Relaxed surfaces of Ba2OC7 (C2/m)

Miller indices refer to the conventional cell with roughly a = 17.3 Å, b = 4.3 Å, c = 8.2 Å, beta = 95.0°. A slab's termination, or an adsorbate's site, needn't be the most stable one. Unless it was free, the lattice is the bulk crystal's, which may come from another functional.

A (001) slab (8 Ba, 28 C and 4 O atoms), relaxed in r2SCAN with the first 18 atoms held:
40
Lattice="4.302 0 0 2.151 8.6801 0 0 0 30.4241" pbc="T T F"
O 2.151 4.24 12.152
O 4.302 6.782 12.451
Ba 4.302 4.48 13.578
Ba 4.302 8.628 13.97
C 3.586 2.995 16.498
C 5.018 2.995 16.498
C 1.434 4.237 16.454
C 2.868 4.237 16.454
C 1.435 1.757 16.578
C 2.867 1.757 16.578
C 3.587 5.477 16.557
C 5.017 5.477 16.557
C 2.866 6.716 16.6
C 5.738 6.716 16.6
C 0.716 0.518 16.659
C 3.586 0.518 16.659
C 3.585 7.956 16.703
C 5.019 7.956 16.703
C 0.717 1.719 7.949
C 3.588 1.719 7.949
C 1.438 2.961 7.908
C 2.867 2.96 7.908
C 1.436 0.48 7.996
C 2.869 0.479 7.996
C 3.589 4.2 7.981
C 5.018 4.199 7.981
C 1.435 5.439 8.014
C 2.87 5.439 8.014
C 3.585 6.68 8.033
C 5.022 6.68 8.033
C 2.87 7.919 8.028
C 5.737 7.92 8.028
Ba 2.153 2.355 10.701
Ba 2.151 6.541 11.042
Ba 2.15 3.472 19.173
Ba 2.15 7.766 19.507
O 2.15 5.447 20.607
O 4.301 7.984 20.984
Ba 4.301 5.598 21.939
Ba 2.15 0.918 22.637

A (001) slab (16 Ba, 56 C and 8 O atoms), relaxed in r2SCAN with the first 40 atoms held:
80
Lattice="8.6039 0 0 2.151 8.6801 0 0 0 32.9085" pbc="T T F"
C 1.434 4.237 13.722
C 2.868 4.237 13.722
C 5.736 4.237 13.722
C 7.17 4.237 13.722
C 1.435 1.757 13.846
C 2.867 1.757 13.846
C 5.737 1.757 13.846
C 7.169 1.757 13.846
C 3.586 2.995 13.766
C 5.018 2.995 13.766
C 7.888 2.995 13.766
C 9.32 2.995 13.766
C 3.587 5.477 13.825
C 5.017 5.477 13.825
C 7.889 5.477 13.825
C 9.319 5.477 13.825
C 0.716 0.518 13.926
C 3.586 0.518 13.926
C 5.018 0.518 13.926
C 7.888 0.518 13.926
C 2.866 6.716 13.867
C 5.738 6.716 13.867
C 7.168 6.716 13.867
C 10.04 6.716 13.867
C 3.585 7.956 13.97
C 5.019 7.956 13.97
C 7.887 7.956 13.97
C 9.321 7.956 13.97
Ba 2.151 3.565 16.454
Ba 6.453 3.565 16.454
Ba 2.151 7.713 16.847
Ba 6.453 7.713 16.847
O 2.151 5.411 17.973
O 6.453 5.411 17.973
O 4.302 7.953 18.272
O 8.604 7.953 18.272
Ba 4.302 5.651 19.399
Ba 8.604 5.651 19.399
Ba 2.151 1.119 19.791
Ba 6.453 1.119 19.791
Ba 2.062 2.58 7.704
Ba 2.14 6.631 8.425
Ba 6.449 6.396 8.523
O 2.113 4.227 9.242
O 4.226 6.721 9.763
O 8.659 6.885 9.788
O 6.472 4.465 9.852
Ba 4.279 4.38 10.878
Ba 8.634 4.495 10.921
Ba 6.456 0.19 11.165
Ba 4.296 8.604 11.28
C 5.009 4.174 22.314
C 7.896 4.173 22.314
C 5.731 5.42 22.305
C 7.175 5.423 22.308
C 1.44 2.935 22.434
C 2.861 2.934 22.435
C 5.732 2.925 22.358
C 7.174 2.928 22.355
C 3.58 4.175 22.389
C 9.326 4.175 22.388
C 1.439 5.416 22.382
C 2.863 5.415 22.383
C 3.582 6.661 22.415
C 5.016 6.66 22.411
C 7.89 6.659 22.408
C 9.323 6.66 22.412
C 5.735 7.897 22.45
C 7.17 7.901 22.444
C 5.735 0.448 22.532
C 1.434 0.456 22.546
C 2.867 0.453 22.543
C 7.171 0.451 22.537
C 0.718 1.69 22.492
C 3.584 1.691 22.491
C 5.013 1.692 22.488
C 7.892 1.69 22.487
C 2.868 7.892 22.462
C 10.039 7.894 22.458
Ba 6.451 4.214 24.741

A (51-2) slab (20 Ba, 70 C and 10 O atoms), relaxed in r2SCAN with the first 38 atoms held:
100
Lattice="11.584 0 0 -3.9602 11.5278 0 0 0 27.7957" pbc="T T F"
C 6.138 2.982 11.742
C -2.176 8.307 11.923
Ba 6.421 9.832 11.987
C 7.309 5.147 12.065
C -0.915 10.412 12.304
O 9.883 0.82 12.355
C 8.437 7.344 12.36
Ba 3.223 4.81 12.635
C 4.307 0.989 12.684
C -1.91 9.467 12.72
Ba -0.827 5.646 12.769
C 5.544 3.112 13.044
O 4.097 9.635 13.049
C 3.311 0.044 13.1
C 6.671 5.309 13.339
Ba 7.559 0.624 13.417
C 4.572 2.149 13.48
C 7.842 7.474 13.662
C 5.81 4.274 13.841
C -2.615 9.667 13.955
C 6.937 6.467 14.134
C 2.583 0.264 14.315
Ba -0.403 1.789 14.379
C 8.108 8.632 14.457
C 3.844 2.369 14.696
O -0.902 4.306 14.747
C -2.349 10.829 14.752
Ba 4.022 8.295 15.027
C 2.849 1.424 15.112
C 5.105 4.474 15.076
Ba -0.028 9.131 15.161
O 8.856 1.593 15.441
C 6.343 6.597 15.436
C 4.11 3.529 15.492
C 7.47 8.794 15.731
Ba 8.358 4.109 15.809
C 5.371 5.634 15.872
C -2.943 10.959 16.054
Ba 4.111 9.922 7.925
Ba 3.153 0.303 8.601
Ba 2.26 4.588 8.719
O 1.779 2.032 8.943
C 1.594 9.564 8.888
C 0.768 7.197 9.075
C 6.698 0.235 9.196
C 0.628 8.596 9.332
C 7.968 2.352 9.576
C -0.234 6.333 9.557
Ba 5.958 6.361 9.614
C 1.746 10.805 9.602
C -0.028 4.917 9.842
C 6.868 1.461 9.891
C -1.111 4.089 9.94
O 5.226 8.725 9.861
Ba 10.714 1.535 9.972
C 9.138 4.523 10.083
C -1.488 6.805 10.122
C 8.011 3.586 10.24
C -0.338 8.972 10.376
C 9.036 5.893 10.47
O 3.798 5.749 10.555
C -1.392 8.084 10.743
C 0.932 11.069 10.787
C 5.976 1.768 11.009
Ba 2.922 8.304 11.059
C -0.104 10.154 11.156
C 7.102 3.945 11.312
C 5.052 0.78 11.48
C 8.167 6.184 11.584
C 6.612 7.757 16.211
C 2.104 1.634 16.316
C 7.678 9.996 16.484
C 3.299 3.787 16.64
Ba 0.273 5.637 16.737
C 1.18 0.645 16.786
C 2.263 2.872 17.009
C 4.588 5.857 17.052
O -0.603 8.192 17.241
C 5.744 8.048 17.326
C 3.533 4.969 17.419
C 6.769 10.355 17.556
C 4.683 7.136 17.674
C 5.641 9.418 17.713
Ba 8.025 0.878 17.824
C 0.287 0.952 17.904
O 9.554 5.216 17.934
C 4.307 9.852 17.856
C 3.223 9.024 17.954
C 10.771 0.061 18.22
C 1.45 3.136 18.193
C 3.429 7.608 18.238
Ba 8.821 7.58 18.182
C 2.567 5.345 18.464
C 0.458 2.178 18.599
C 2.427 6.744 18.721
O 5.377 0.381 18.853
C 1.601 4.377 18.908
Ba 0.935 9.353 19.076
Ba 4.003 2.11 19.195
Ba -0.916 4.019 19.87
